Relaxed crystal structures

K2LiVO4 (C2/m), relaxed in PBE:
{"group": "C2/m", "cell": {"a": 8.549, "b": 7.774, "c": 7.645, "beta": 90.16}, "sites": [["K", "4g", 0, 0.2193, 0], ["K", "4i", 0.2975, 0, 0.319], ["Li", "4h", 0, 0.1772, 0.5], ["V", "4i", 0.293, 0, 0.741], ["O", "4i", 0.113, 0, 0.6382], ["O", "4i", 0.2711, 0, 0.9656], ["O", "8j", 0.1035, 0.3199, 0.3224]]}

Li3VO4 (Pmn21), relaxed in PBE:
{"group": "Pmn2_1", "cell": {"a": 6.346, "b": 5.472, "c": 5.005}, "sites": [["Li", "4b", 0.2478, 0.3315, 0.987], ["Li", "2a", 0.5, 0.8353, 0.9866], ["V", "2a", 0, 0.8295, -0.0048], ["O", "4b", 0.2241, 0.6803, 0.8855], ["O", "2a", 0, 0.1292, 0.8872], ["O", "2a", 0.5, 0.1736, 0.8392]]}

Li3AsO4 (Pmn21), relaxed in PBE:
{"group": "Pmn2_1", "cell": {"a": 6.329, "b": 5.439, "c": 5.024}, "sites": [["Li", "4b", 0.248, 0.3301, 0.987], ["Li", "2a", 0.5, 0.8374, 0.9871], ["As", "2a", 0, 0.8286, 0.994], ["O", "4b", 0.2222, 0.6797, 0.882], ["O", "2a", 0, 0.1274, 0.8845], ["O", "2a", 0.5, 0.1766, 0.8355]]}

CsLiMoO4 (F-43m), relaxed in PBE:
{"group": "F-43m", "cell": {"a": 8.519}, "sites": [["Mo", "4a", 0, 0, 0], ["Li", "4c", 0.25, 0.25, 0.25], ["Cs", "4b", 0.5, 0.5, 0.5], ["O", "16e", 0.1203, 0.1203, 0.1203]]}

Li3VO4 (I-42m), relaxed in PBE:
{"group": "I-42m", "cell": {"a": 4.468, "c": 8.71}, "sites": [["V", "2a", 0, 0, 0], ["Li", "2b", 0, 0, 0.5], ["Li", "4d", 0, 0.5, 0.25], ["O", "8i", 0.2231, 0.2231, 0.1145]]}

LiScO2 (I41/amd), relaxed in PBE:
{"group": "I4_1/amd", "origin": 1, "cell": {"a": 4.199, "c": 9.418}, "sites": [["Sc", "4a", 0, 0, 0], ["Li", "4b", 0, 0, 0.5], ["O", "8e", 0, 0, 0.2272]]}
